Relaxed point defects in RbSiGe2P3 (Pmc21)

Each is one defect in a periodic cell, named by the atoms that it adds and removes. Nearby atoms may have rearranged, and its site needn't be the most stable one. Unless it was free, the lattice is the bulk crystal's, which may come from another functional.

One interstitial P atom (Ge16P25Rb8Si8, charge -3), loosely relaxed in r2SCAN:
57
Lattice="7.2439 9.5662 0 7.2439 -9.5662 0 7.2439 0 -10.6442" pbc="T T T"
Si 14.499 -1.593 -10.398
Si 18.038 -1.577 -10.434
Si 10.831 -1.461 -10.409
Si 14.477 8.098 -10.428
Rb 12.891 -5.887 -9.71
Rb 12.598 3.595 -9.591
Rb 16.354 3.533 -9.523
P 18.107 0.445 -9.409
P 14.49 0.458 -9.417
P 7.243 0.498 -9.336
P 10.83 0.514 -9.341
P 10.891 -3.11 -8.909
Rb 9.116 3.572 -8.885
P 14.457 6.439 -8.933
P 10.9 6.448 -8.807
P 14.437 -3.103 -8.74
Ge 12.676 -0.07 -7.966
Ge 16.301 -0.085 -7.981
Ge 9.04 -0.144 -7.928
Ge 12.665 9.456 -7.946
Ge 9.04 -2.643 -7.475
Ge 16.308 -2.53 -7.37
Ge 12.715 6.991 -7.367
Ge 12.618 -2.508 -7.339
P 16.313 1.73 -6.465
P 12.7 1.766 -6.474
P 12.678 -7.838 -6.449
P 9.048 1.618 -6.369
Si 10.866 -8.133 -5.098
Si 7.233 1.416 -5.057
Si 10.889 1.426 -5.091
Si 14.506 1.42 -5.124
Rb 9.081 -3.501 -4.161
P 14.491 -0.56 -4.066
Rb 12.616 -3.503 -4.001
P 3.663 -0.534 -4.016
Rb 9.095 6.053 -4.034
Rb 5.584 -3.505 -3.939
P 10.804 -0.449 -3.918
P 7.339 -0.432 -3.834
P 7.211 3.226 -3.778
P 10.924 3.222 -3.795
P 10.867 -6.403 -3.69
P 14.514 3.137 -3.714
Ge 12.693 0.102 -2.655
Ge 9.056 -9.422 -2.573
Ge 5.439 0.142 -2.589
Ge 9.119 0.28 -2.325
Ge 12.684 2.642 -2.277
Ge 9.075 2.844 -2.327
Ge 5.451 2.689 -2.242
Ge 9.048 -6.633 -2.059
P 8.988 -2.271 -1.066
P 5.396 -1.707 -1.081
P 12.664 -1.722 -1.111
P 9.04 7.759 -1.098
P 8.666 -4.444 -0.913

One interstitial P atom (Ge16P25Rb8Si8, charge +2, atomic moments summing to 0.5 μB), relaxed in r2SCAN:
57
Lattice="7.2439 9.5662 0 7.2439 -9.5662 0 7.2439 0 -10.6442" pbc="T T T"
Si 14.488 -1.36 -10.516
Si 10.878 -1.437 -10.383
Si 18.1 -1.437 -10.383
Si 14.489 8.152 -10.402
P 14.489 0.712 -9.583
P 10.807 0.622 -9.471
P 18.171 0.623 -9.47
Rb 12.648 3.753 -9.527
Rb 16.329 3.754 -9.528
Rb 12.693 -5.902 -9.426
Rb 16.282 -5.902 -9.427
P 7.245 0.599 -9.41
P 14.486 -2.947 -8.927
P 14.488 6.549 -8.86
P 10.877 -3.005 -8.75
P 18.098 -3.007 -8.752
Ge 12.687 0.24 -8.133
Ge 16.291 0.238 -8.133
Ge 5.445 0.003 -7.991
Ge 9.045 0.004 -7.991
Ge 12.772 -2.114 -7.541
Ge 16.202 -2.116 -7.543
Ge 9.013 -2.431 -7.356
Ge 12.718 7.135 -7.357
P 12.653 1.875 -6.46
P 16.324 1.875 -6.46
P 12.686 -7.8 -6.423
P 9.047 1.766 -6.422
P 14.487 -2.167 -5.758
Si 14.489 1.513 -5.177
Si 10.87 -8.21 -5.128
Si 7.244 1.346 -5.095
Si 10.863 1.356 -5.127
P 3.621 -0.693 -4.156
P 10.87 -0.692 -4.155
P 14.487 -0.533 -4.188
Rb 9.041 -3.746 -4.134
P 7.245 -0.682 -4.1
Rb 12.689 5.82 -4.134
Rb 12.556 -3.886 -3.779
Rb 9.176 5.679 -3.776
P 10.841 -6.656 -3.545
P 7.244 2.923 -3.528
P 10.891 2.911 -3.545
P 14.488 2.982 -3.533
Ge 5.418 -0.085 -2.71
Ge 9.072 -0.087 -2.709
Ge 12.618 -0.118 -2.685
Ge 9.116 9.445 -2.687
Ge 9.05 -7.226 -2.09
Ge 5.418 2.349 -2.087
Ge 9.07 2.347 -2.087
Ge 12.682 2.344 -2.089
P 12.676 -1.857 -1.06
P 5.413 -1.843 -1.112
P 9.076 -1.843 -1.111
P 9.057 7.709 -1.059

Rb in place of one Ge atom (Ge15P24Rb9Si8, charge +1), loosely relaxed in r2SCAN:
56
Lattice="7.2439 9.5662 0 7.2439 -9.5662 0 7.2439 0 -10.6442" pbc="T T T"
Si 18.104 -1.183 -10.533
Si 14.446 -1.625 -10.422
Si 10.86 -1.368 -10.408
Si 14.408 8.327 -10.404
Rb 12.549 -5.757 -9.764
Rb 16.331 -5.787 -9.561
P 18.196 0.893 -9.621
P 7.293 0.783 -9.459
P 14.54 0.374 -9.387
P 10.957 0.594 -9.355
Rb 12.62 3.64 -9.434
Rb 16.141 3.637 -9.15
P 10.661 -3.036 -8.952
P 14.364 -3.214 -8.926
P 14.259 6.69 -8.906
P 17.746 -2.337 -8.652
Ge 16.564 -0.121 -8.269
Ge 12.705 -9.267 -8.093
Ge 9.05 0.04 -8.036
Ge 12.71 -0.181 -7.95
Ge 12.555 -2.676 -7.51
Ge 8.891 -2.415 -7.454
Ge 12.545 7.488 -7.372
P 16.35 1.455 -6.509
P 12.703 1.669 -6.488
P 9.063 1.808 -6.478
P 12.679 -7.6 -6.436
Rb 15.983 -3.079 -6.037
Si 14.503 1.282 -5.184
Si 10.865 1.362 -5.176
Si 10.91 -8.185 -5.137
Si 7.246 1.457 -5.145
Rb 12.704 5.9 -4.252
Rb 12.67 -3.688 -4.103
Rb 9.069 -3.636 -4.143
P 3.618 -0.593 -4.052
P 7.195 -0.571 -4.145
P 10.849 -0.633 -4.14
P 14.505 -0.646 -4.046
P 14.53 3.013 -3.784
P 10.866 -6.526 -3.656
P 10.865 2.971 -3.653
P 7.284 3.034 -3.57
Ge 9.049 -9.447 -2.681
Ge 9.019 -0.057 -2.741
Ge 5.432 0.013 -2.658
Ge 12.649 0.004 -2.731
Rb 9.251 5.546 -2.657
Ge 12.746 2.49 -2.272
Ge 9.03 -6.988 -2.209
Ge 5.421 2.505 -2.151
Ge 9.086 2.349 -2.11
P 5.387 -1.812 -1.148
P 9.065 -1.789 -1.137
P 12.664 -1.727 -1.126
P 9.003 8.07 -1.005

Rb in place of one Ge atom (Ge15P24Rb9Si8, charge +3), relaxed in r2SCAN:
56
Lattice="7.2439 9.5662 0 7.2439 -9.5662 0 7.2439 0 -10.6442" pbc="T T T"
Si 14.479 -1.403 -10.522
Si 18.071 -1.405 -10.519
Si 10.88 -1.354 -10.373
Si 14.426 8.214 -10.374
Rb 16.256 3.802 -9.568
Rb 12.633 -5.912 -9.454
Rb 16.258 -5.866 -9.523
P 14.388 0.641 -9.539
P 18.163 0.643 -9.536
P 7.22 0.646 -9.378
P 10.845 0.644 -9.377
Rb 12.639 3.658 -9.449
P 14.332 -3.052 -9.077
P 18.187 -3.049 -9.067
P 10.821 -3.012 -8.862
P 14.463 6.558 -8.862
Ge 16.276 0.462 -8.279
Ge 12.658 -9.502 -7.99
Ge 9.032 0.03 -7.969
Ge 12.655 0.064 -7.99
Ge 12.734 -2.388 -7.466
Ge 12.553 7.181 -7.461
Ge 9.022 -2.411 -7.333
P 12.649 -7.748 -6.432
P 16.281 1.684 -6.375
P 9.037 1.822 -6.444
P 12.67 1.816 -6.431
Rb 16.267 -2.439 -6.303
Si 10.9 -8.19 -5.078
Si 7.231 1.399 -5.133
Si 10.844 1.396 -5.134
Si 14.422 1.375 -5.078
Rb 12.633 -3.712 -4.162
P 7.209 -0.628 -4.153
P 10.869 -0.63 -4.154
Rb 12.704 5.852 -4.175
Rb 9.046 -3.695 -4.071
P 3.587 -0.624 -4.048
P 14.485 -0.624 -4.043
P 10.843 -6.553 -3.582
P 7.226 2.989 -3.579
P 10.857 2.986 -3.582
P 14.489 3.017 -3.587
Rb 9.06 5.658 -3.146
Ge 9.039 -0.045 -2.774
Ge 5.436 -0.019 -2.695
Ge 12.637 -0.016 -2.691
Ge 9.038 -9.525 -2.63
Ge 9.041 -7.07 -2.108
Ge 5.418 2.439 -2.125
Ge 9.043 2.363 -2.137
Ge 12.67 2.443 -2.133
P 9.032 -1.787 -1.187
P 5.386 -1.792 -1.131
P 12.677 -1.79 -1.13
P 9.032 7.912 -0.985

Rb in place of one Ge atom (Ge15P24Rb9Si8, charge -1), loosely relaxed in r2SCAN:
56
Lattice="7.2439 9.5662 0 7.2439 -9.5662 0 7.2439 0 -10.6442" pbc="T T T"
Si 14.453 -1.496 -10.409
Si 18.094 -1.492 -10.404
Si 10.873 -1.309 -10.425
Si 14.43 8.26 -10.422
Rb 16.27 -5.876 -9.606
Rb 12.556 -5.953 -9.457
P 14.501 0.518 -9.386
P 18.05 0.526 -9.387
P 7.179 0.649 -9.354
P 10.883 0.642 -9.35
Rb 12.72 3.623 -9.446
Rb 16.258 3.553 -9.362
P 14.362 -3.174 -9.029
P 18.172 -3.161 -9.011
P 10.778 -3.002 -8.982
P 14.514 6.569 -8.977
Ge 12.694 -0.067 -7.99
Ge 19.858 -0.056 -7.989
Ge 9.029 0.017 -8.005
Ge 16.281 -0.169 -7.851
Ge 12.639 -2.583 -7.552
Ge 9.028 -2.453 -7.485
Ge 12.657 6.998 -7.543
P 12.655 -7.801 -6.47
P 9.039 1.811 -6.461
P 12.664 1.755 -6.474
P 16.281 1.892 -6.487
Rb 16.248 -3.218 -6.323
Si 10.821 -8.059 -5.163
Si 14.498 1.503 -5.164
Si 7.222 1.436 -5.144
Si 10.856 1.428 -5.147
Rb 9.04 -3.584 -4.178
Rb 12.677 -3.556 -4.158
Rb 12.655 6.013 -4.17
P 3.576 -0.491 -4.099
P 7.214 -0.539 -4.073
P 10.861 -0.547 -4.075
P 14.501 -0.495 -4.099
P 10.879 -6.419 -3.664
P 14.439 3.146 -3.669
P 7.244 3.064 -3.623
P 10.843 3.054 -3.627
Rb 9.072 5.667 -2.825
Ge 9.037 -9.367 -2.707
Ge 9.038 -0.012 -2.652
Ge 5.393 0.096 -2.677
Ge 12.681 0.086 -2.678
Ge 9.034 -6.907 -2.222
Ge 5.411 2.576 -2.159
Ge 12.672 2.567 -2.161
Ge 9.044 2.439 -2.136
P 5.389 -1.706 -1.155
P 9.032 -1.803 -1.122
P 12.671 -1.71 -1.148
P 9.029 8.134 -1.045

Rb in place of one Ge atom (Ge15P24Rb9Si8, charge -3), relaxed in r2SCAN:
56
Lattice="7.2439 9.5662 0 7.2439 -9.5662 0 7.2439 0 -10.6442" pbc="T T T"
Si 10.85 -1.454 -10.449
Si 14.459 -1.353 -10.443
Si 18.09 -1.35 -10.437
Si 14.456 8.112 -10.446
P 14.337 0.642 -9.576
P 18.204 0.638 -9.552
Rb 9.016 3.336 -9.537
Rb 16.267 3.422 -9.386
Rb 12.674 -5.976 -9.309
P 7.239 0.492 -9.318
P 10.82 0.495 -9.323
Rb 12.613 3.59 -9.316
P 14.458 -3.165 -9.095
P 18.091 -3.166 -9.093
P 10.826 -3.107 -8.954
P 14.478 6.457 -8.952
Ge 12.743 -0.04 -8.056
Ge 19.808 -0.049 -8.045
Ge 9.033 -0.148 -7.927
Ge 16.274 -3.66 -7.593
Ge 12.734 -2.568 -7.566
Ge 12.572 6.99 -7.561
Ge 9.032 -2.628 -7.456
Rb 16.248 -0.567 -7.18
P 12.639 -7.793 -6.429
P 9.038 1.694 -6.426
P 12.682 1.781 -6.433
P 16.28 2.442 -6.169
Si 7.196 1.436 -5.115
Si 10.883 1.436 -5.119
Si 10.801 -7.872 -5.049
Si 14.516 1.698 -5.045
Rb 12.712 -3.53 -4.213
Rb 12.611 6.032 -4.209
Rb 9.038 -3.657 -4.113
P 3.563 -0.372 -4.07
P 14.505 -0.37 -4.064
Rb 9.037 5.991 -4.089
P 7.205 -0.531 -4.034
P 10.873 -0.53 -4.04
P 7.216 3.082 -3.591
P 10.861 3.082 -3.594
P 10.954 -6.373 -3.422
P 14.369 3.197 -3.417
Ge 9.041 0.066 -2.652
Ge 9.036 -9.403 -2.617
Ge 5.401 0.079 -2.616
Ge 12.666 0.082 -2.613
Ge 9.043 -6.926 -2.095
Ge 9.041 2.547 -2.141
Ge 5.518 2.543 -1.993
Ge 12.559 2.546 -1.993
P 5.395 -1.802 -1.164
P 12.668 -1.798 -1.159
P 9.033 -1.721 -1.143
P 9.031 7.874 -1.143

Rb in place of one Ge atom (Ge15P24Rb9Si8, charge +2, atomic moments summing to 0.5 μB), loosely relaxed in r2SCAN:
56
Lattice="7.2439 9.5662 0 7.2439 -9.5662 0 7.2439 0 -10.6442" pbc="T T T"
Si 14.475 -1.463 -10.526
Si 18.086 -1.196 -10.523
Si 10.88 -1.341 -10.4
Si 14.416 8.309 -10.394
Rb 12.553 -5.835 -9.693
Rb 16.31 -5.821 -9.584
P 18.193 0.871 -9.599
Rb 12.612 3.691 -9.46
P 14.564 0.455 -9.391
P 10.945 0.63 -9.372
P 7.28 0.759 -9.443
P 14.252 -3.148 -9.107
Rb 16.162 3.665 -9.139
P 10.717 -3.013 -8.923
P 14.29 6.679 -8.888
P 17.645 -2.324 -8.626
Ge 16.558 -0.089 -8.23
Ge 12.697 -9.309 -8.074
Ge 12.718 -0.08 -7.979
Ge 9.057 0.054 -8.028
Ge 12.608 -2.544 -7.501
Ge 8.924 -2.395 -7.414
Ge 12.535 7.434 -7.362
P 16.349 1.479 -6.486
P 12.718 1.712 -6.473
P 9.072 1.826 -6.481
P 12.672 -7.624 -6.44
Rb 15.918 -3.221 -6.026
Si 14.504 1.274 -5.161
Si 10.874 1.371 -5.175
Si 7.251 1.451 -5.16
Si 10.912 -8.198 -5.125
P 7.205 -0.588 -4.183
P 10.873 -0.642 -4.172
Rb 12.697 5.871 -4.233
Rb 9.053 -3.666 -4.135
Rb 12.644 -3.696 -4.081
P 3.611 -0.621 -4.065
P 14.506 -0.672 -4.043
P 14.529 2.99 -3.749
P 10.869 -6.538 -3.649
P 7.284 3.022 -3.582
P 10.875 2.963 -3.636
Ge 9.038 -0.058 -2.798
Ge 9.054 -9.474 -2.679
Ge 5.44 0.011 -2.705
Ge 12.652 -0.022 -2.72
Rb 9.233 5.519 -2.625
Ge 9.044 -7.021 -2.199
Ge 5.428 2.49 -2.156
Ge 12.743 2.464 -2.242
Ge 9.085 2.327 -2.117
P 5.389 -1.792 -1.161
P 9.077 -1.771 -1.179
P 12.657 -1.759 -1.101
P 9.019 8.05 -0.987

Rb in place of one Ge atom (Ge15P24Rb9Si8, charge -2, atomic moments summing to 0.5 μB), loosely relaxed in r2SCAN:
56
Lattice="7.2439 9.5662 0 7.2439 -9.5662 0 7.2439 0 -10.6442" pbc="T T T"
Si 14.468 -1.347 -10.456
Si 18.082 -1.346 -10.452
Si 10.848 -1.448 -10.443
Si 14.458 8.119 -10.443
Rb 16.265 -6.2 -9.537
P 14.353 0.623 -9.547
P 18.194 0.621 -9.533
Rb 16.269 3.431 -9.394
Rb 12.646 -5.989 -9.324
P 7.246 0.511 -9.339
P 10.815 0.512 -9.338
Rb 12.65 3.578 -9.327
P 14.427 -3.137 -9.078
P 18.125 -3.138 -9.078
P 10.837 -3.102 -8.946
P 14.468 6.465 -8.945
Ge 12.722 -0.03 -8.058
Ge 19.832 -0.035 -8.053
Ge 9.031 -0.125 -7.938
Ge 16.277 -3.593 -7.63
Ge 9.031 -2.603 -7.458
Ge 12.702 -2.546 -7.532
Ge 12.604 7.016 -7.527
Rb 16.263 -0.562 -7.147
P 12.633 -7.807 -6.44
P 9.036 1.718 -6.437
P 12.682 1.764 -6.441
P 16.279 2.449 -6.166
Si 7.197 1.432 -5.125
Si 10.876 1.433 -5.125
Si 10.797 -7.875 -5.049
Si 14.517 1.692 -5.047
Rb 12.689 -3.547 -4.176
Rb 12.632 6.017 -4.177
Rb 9.038 -3.681 -4.139
P 7.211 -0.538 -4.052
P 10.862 -0.538 -4.052
P 3.567 -0.38 -4.074
P 14.502 -0.38 -4.074
Rb 9.038 5.972 -4.048
P 7.209 3.075 -3.602
P 10.866 3.077 -3.601
P 10.951 -6.386 -3.413
P 14.365 3.18 -3.41
Ge 9.037 0.063 -2.658
Ge 9.034 -9.423 -2.618
Ge 5.408 0.071 -2.624
Ge 12.664 0.072 -2.622
Ge 9.038 2.551 -2.154
Ge 9.038 -6.949 -2.089
Ge 5.518 2.532 -1.996
Ge 12.554 2.531 -1.992
P 5.39 -1.807 -1.161
P 12.671 -1.805 -1.159
P 9.033 -1.738 -1.156
P 9.032 7.856 -1.139

Rb in place of one Si atom (Ge16P24Rb9Si7, charge +1, atomic moments summing to 1 μB), relaxed in r2SCAN:
56
Lattice="7.2439 9.5662 0 7.2439 -9.5662 0 7.2439 0 -10.6442" pbc="T T T"
Si 18.146 -1.31 -10.505
Si 10.861 -1.378 -10.418
Si 14.515 8.211 -10.42
P 14.425 0.608 -9.556
Rb 12.703 3.629 -9.481
Rb 16.258 3.732 -9.544
P 18.158 0.633 -9.384
P 7.263 0.598 -9.318
P 10.864 0.575 -9.328
Rb 12.523 -6.039 -9.121
Rb 9.204 3.488 -9.128
P 18.1 -3.029 -9.046
P 14.45 6.535 -8.959
P 10.901 -3.033 -8.889
Ge 16.167 -2.202 -8.079
Ge 16.213 0.232 -8.148
P 14.441 -3.518 -7.954
Ge 12.761 0.007 -8.032
Ge 9.069 -0.058 -7.915
Ge 5.436 -0.035 -7.936
Ge 9.022 -2.547 -7.474
Ge 12.651 7.051 -7.459
Ge 12.479 -2.346 -7.163
P 12.692 1.819 -6.469
P 12.691 -7.828 -6.385
P 9.062 1.737 -6.381
P 16.306 1.841 -6.441
Si 10.863 -8.117 -5.089
Si 7.255 1.425 -5.056
Si 10.906 1.472 -5.098
Si 14.482 1.518 -5.108
Rb 9.02 5.956 -4.609
Rb 9.171 -3.524 -4.246
P 14.502 -0.476 -4.059
Rb 12.653 6.048 -4.138
P 3.593 -0.529 -4.035
P 7.253 -0.535 -3.989
P 10.899 -0.496 -4.032
Rb 12.721 -3.587 -3.89
P 10.855 -6.458 -3.596
P 7.255 3.114 -3.615
P 14.516 3.15 -3.567
P 10.889 3.152 -3.624
Ge 9.051 -9.484 -2.615
Ge 5.415 0.1 -2.626
Ge 9.084 0.131 -2.629
Ge 12.696 0.13 -2.642
Ge 9.08 2.614 -2.158
Ge 9.086 -7.004 -2.09
Ge 5.437 2.582 -2.148
Ge 12.669 2.606 -2.119
P 12.731 -1.667 -1.116
P 9.074 -1.573 -1.07
P 9.056 7.816 -1.116
P 5.439 -1.592 -1.04
Rb 7.286 -4.219 -0.733

Rb in place of one Si atom (Ge16P24Rb9Si7, charge -1), relaxed in r2SCAN:
56
Lattice="7.2439 9.5662 0 7.2439 -9.5662 0 7.2439 0 -10.6442" pbc="T T T"
Si 10.884 -1.336 -10.577
Si 18.088 -1.443 -10.494
Si 14.474 8.26 -10.441
P 14.528 0.454 -9.527
Rb 16.29 3.566 -9.458
Rb 12.769 3.674 -9.543
P 10.852 0.604 -9.399
P 18.101 0.506 -9.341
P 7.235 0.604 -9.279
Rb 12.532 -6.121 -9.116
P 10.933 -3.024 -9.078
Rb 9.229 3.506 -9.146
P 14.571 6.547 -9.016
P 18.109 -3.067 -8.91
Ge 12.88 -2.152 -8.094
Ge 12.779 0.285 -8.094
Ge 16.202 -0.032 -8.015
Ge 9.088 -0.046 -7.938
Ge 12.658 9.471 -7.919
P 14.537 -3.56 -7.776
Ge 9.132 -2.542 -7.493
Ge 12.754 6.964 -7.51
Ge 16.575 -2.387 -7.118
P 16.27 1.84 -6.493
P 12.66 -7.853 -6.39
P 9.049 1.744 -6.386
P 12.648 1.927 -6.41
Si 10.795 -8.048 -5.117
Si 7.232 1.426 -5.065
Si 10.872 1.502 -5.066
Si 14.484 1.581 -5.115
Rb 12.692 -3.526 -4.505
Rb 12.506 6.07 -4.27
Rb 9.045 -3.483 -4.134
P 10.89 -0.479 -4.064
P 3.567 -0.443 -4.091
P 14.477 -0.409 -4.057
P 7.226 -0.528 -4.007
Rb 8.992 6.015 -3.815
P 10.857 -6.378 -3.631
P 7.228 3.108 -3.613
P 14.446 3.203 -3.562
P 10.835 3.133 -3.544
Ge 9.051 -9.381 -2.655
Ge 9.065 0.032 -2.594
Ge 5.376 0.089 -2.65
Ge 12.665 0.106 -2.62
Ge 5.408 2.581 -2.16
Ge 9.061 -6.896 -2.129
Ge 9.006 2.532 -2.116
Ge 12.645 2.594 -2.078
P 5.294 -1.718 -1.254
P 9.119 -1.729 -1.132
P 12.71 -1.723 -1.114
P 9 7.972 -1.109
Rb 7.169 -4.097 -0.559

Rb in place of one Si atom (Ge16P24Rb9Si7, charge -3), relaxed in r2SCAN:
56
Lattice="7.2439 9.5662 0 7.2439 -9.5662 0 7.2439 0 -10.6442" pbc="T T T"
Si 10.877 -1.428 -10.593
Si 18.098 -1.424 -10.592
Si 14.486 8.29 -10.505
Rb 14.483 -2.614 -10.024
Rb 12.663 3.641 -9.516
Rb 16.312 3.641 -9.516
P 10.897 0.55 -9.449
P 18.081 0.552 -9.447
P 14.488 0.687 -9.422
P 7.243 0.626 -9.342
Rb 12.687 -5.91 -9.208
Rb 9.047 3.656 -9.21
P 14.49 6.546 -9.128
P 10.932 -3.018 -9.007
P 18.045 -3.021 -9.012
Ge 9.099 -0.07 -8.024
Ge 19.877 -0.067 -8.019
Ge 12.756 0.016 -8.046
Ge 16.22 0.015 -8.047
Ge 9.052 -2.578 -7.605
Ge 12.68 6.99 -7.612
Ge 12.405 -2.355 -7.097
Ge 16.574 -2.358 -7.105
P 14.489 -3.569 -7.016
P 12.671 -7.842 -6.458
P 9.065 1.721 -6.46
P 12.668 1.882 -6.519
P 16.31 1.883 -6.52
Si 10.823 -8.058 -5.152
Si 10.911 1.508 -5.151
Si 14.49 1.562 -5.193
Si 7.246 1.381 -5.132
Rb 12.595 5.968 -4.361
Rb 9.149 -3.595 -4.35
P 3.579 -0.477 -4.175
P 10.913 -0.477 -4.173
P 7.247 -0.598 -4.101
P 14.49 -0.434 -4.137
Rb 12.731 -3.588 -3.954
Rb 9.016 5.982 -3.958
P 10.898 -6.455 -3.598
P 7.245 3.004 -3.601
P 10.84 3.112 -3.598
P 14.492 3.172 -3.633
Ge 9.06 -9.439 -2.715
Ge 5.383 -0.052 -2.708
Ge 9.108 -0.047 -2.706
Ge 12.677 0.128 -2.716
Ge 9.055 -6.955 -2.142
Ge 5.445 2.434 -2.143
Ge 9.048 2.439 -2.145
Ge 12.685 2.611 -2.143
P 5.095 -1.964 -1.474
P 9.382 -1.952 -1.463
P 12.736 -1.645 -1.158
P 8.993 7.921 -1.156

Rb in place of one Si atom (Ge16P24Rb9Si7, charge +2, atomic moments summing to 0.5 μB), loosely relaxed in r2SCAN:
56
Lattice="7.2439 9.5662 0 7.2439 -9.5662 0 7.2439 0 -10.6442" pbc="T T T"
Si 10.802 -1.377 -10.396
Si 18.179 -1.376 -10.406
Si 14.492 8.222 -10.421
P 14.491 0.65 -9.578
Rb 12.676 3.762 -9.54
Rb 16.31 3.767 -9.547
P 7.247 0.635 -9.361
P 10.848 0.642 -9.421
P 18.137 0.643 -9.426
Rb 12.67 -5.961 -9.304
Rb 9.07 3.604 -9.305
P 14.492 6.575 -8.937
P 10.935 -2.988 -8.804
P 18.049 -2.988 -8.814
Ge 12.769 0.328 -8.105
Ge 16.217 0.336 -8.109
Ge 12.678 -9.539 -7.958
Ge 9.059 0.031 -7.957
P 14.495 -3.44 -7.561
Ge 12.663 -2.059 -7.482
Ge 16.313 -2.055 -7.511
Ge 8.998 -2.424 -7.405
Ge 12.738 7.138 -7.408
P 12.703 -7.782 -6.392
P 9.032 1.785 -6.389
P 12.692 1.951 -6.419
P 16.288 1.954 -6.418
Si 10.854 -8.09 -5.119
Si 7.244 1.339 -5.054
Si 10.882 1.476 -5.118
Si 14.489 1.504 -5.088
Rb 9.071 -3.802 -4.321
Rb 12.66 5.765 -4.32
P 3.553 -0.577 -4.223
P 10.936 -0.577 -4.219
Rb 12.689 -3.688 -4.051
P 7.243 -0.708 -4.067
P 14.49 -0.547 -4.119
Rb 9.037 5.878 -4.061
P 10.884 -6.542 -3.519
P 7.245 2.935 -3.506
P 10.845 3.026 -3.521
P 14.488 3.055 -3.494
Ge 5.354 -0.078 -2.723
Ge 9.131 -0.078 -2.723
Ge 12.674 0.018 -2.702
Ge 16.306 0.014 -2.701
Ge 9.068 -7.098 -2.059
Ge 5.423 2.366 -2.067
Ge 9.065 2.365 -2.065
Ge 12.661 2.473 -2.061
P 4.621 -1.982 -1.576
P 9.852 -1.983 -1.572
P 12.718 -1.786 -1.129
P 9.025 7.776 -1.129
Rb 7.234 -2.564 -0.11

Rb in place of one Si atom (Ge16P24Rb9Si7, charge -2, atomic moments summing to 0.5 μB), relaxed in r2SCAN:
56
Lattice="7.2439 9.5662 0 7.2439 -9.5662 0 7.2439 0 -10.6442" pbc="T T T"
Si 10.883 -1.415 -10.564
Si 18.09 -1.433 -10.576
Si 14.481 8.288 -10.485
Rb 14.512 -2.707 -10.157
P 14.497 0.635 -9.503
Rb 16.282 3.647 -9.523
Rb 12.657 3.678 -9.525
P 10.881 0.571 -9.445
P 18.068 0.551 -9.446
Rb 12.639 -5.958 -9.262
Rb 16.278 -5.943 -9.268
P 7.234 0.634 -9.342
P 14.475 6.562 -9.076
P 17.994 -3.012 -8.959
P 10.927 -3.007 -8.938
Ge 16.2 0.035 -8.062
Ge 12.772 0.147 -8.09
Ge 9.082 -0.029 -8.004
Ge 19.87 -0.043 -8.012
Ge 12.655 7.022 -7.575
Ge 9.011 -2.52 -7.548
Ge 12.54 -2.226 -7.309
P 14.416 -3.535 -7.11
Ge 16.562 -2.283 -7.046
P 12.67 -7.816 -6.457
P 9.068 1.762 -6.453
P 12.691 1.908 -6.491
P 16.308 1.88 -6.513
Si 10.915 1.51 -5.151
Si 14.511 1.548 -5.161
Si 10.83 -8.062 -5.15
Si 7.246 1.391 -5.132
Rb 9.098 -3.649 -4.31
Rb 12.615 5.936 -4.344
P 3.594 -0.488 -4.181
P 10.94 -0.498 -4.221
P 7.251 -0.601 -4.118
P 14.509 -0.462 -4.121
Rb 12.7 -3.598 -3.959
Rb 9.04 5.967 -3.919
P 10.912 -6.472 -3.582
P 7.253 2.998 -3.587
P 10.843 3.092 -3.58
P 14.504 3.136 -3.583
Ge 9.086 -9.464 -2.702
Ge 5.393 -0.054 -2.71
Ge 9.128 -0.068 -2.745
Ge 12.682 0.088 -2.714
Ge 9.083 -6.983 -2.115
Ge 5.457 2.428 -2.12
Ge 9.056 2.406 -2.131
Ge 12.679 2.567 -2.128
P 5.055 -1.969 -1.483
P 9.423 -1.957 -1.495
P 12.734 -1.677 -1.137
P 9 7.901 -1.116

Rb in place of one P atom (Ge16P23Rb9Si8, charge +2), relaxed in r2SCAN:
56
Lattice="7.2439 9.5662 0 7.2439 -9.5662 0 7.2439 0 -10.6442" pbc="T T T"
Si 10.881 -1.39 -10.497
Si 18.036 -1.41 -10.397
Si 14.309 -1.284 -10.428
Si 14.478 8.17 -10.398
Rb 12.665 -6.027 -9.669
Rb 16.441 -5.979 -9.722
P 14.536 0.787 -9.524
Rb 16.367 3.734 -9.462
P 7.276 0.587 -9.368
P 10.888 0.597 -9.449
P 18.126 0.598 -9.415
Rb 12.731 3.727 -9.389
P 11.113 -3.05 -9.019
P 14.564 6.532 -8.89
P 18.003 -3.004 -8.82
Ge 13.389 -2.291 -8.311
Ge 12.764 0.104 -8.111
Ge 16.275 0.114 -8.054
Ge 9.114 -0.064 -8.014
Ge 12.685 9.525 -8.005
Ge 9.249 -2.511 -7.437
Ge 12.725 7.085 -7.374
Ge 16.394 -2.246 -7.211
Rb 14.507 -5.04 -6.566
P 12.658 -7.838 -6.464
P 9.049 1.697 -6.46
P 16.233 1.836 -6.474
P 12.627 1.725 -6.437
Si 10.807 -8.132 -5.173
Si 7.227 1.35 -5.121
Si 10.824 1.338 -5.106
Si 14.446 1.379 -5.141
P 3.551 -0.567 -4.161
Rb 8.954 -3.647 -4.132
P 7.211 -0.612 -4.074
P 14.44 -0.612 -4.076
Rb 12.63 5.897 -4.124
P 10.814 -0.63 -4.013
Rb 12.556 -3.604 -3.753
P 10.829 -6.496 -3.678
P 14.429 3.036 -3.675
Rb 9.117 5.932 -3.701
P 7.218 3.006 -3.602
P 10.816 3.001 -3.636
Ge 5.362 0.058 -2.763
Ge 16.261 0.044 -2.705
Ge 8.99 -0.02 -2.603
Ge 12.641 0.02 -2.642
Ge 9.007 -7.042 -2.236
Ge 5.359 2.509 -2.16
Ge 12.644 2.501 -2.195
Ge 9.03 2.483 -2.118
P 5.39 -1.696 -1.227
P 9.026 7.858 -1.1
P 8.938 -1.819 -1.019
P 12.635 -1.746 -1.045
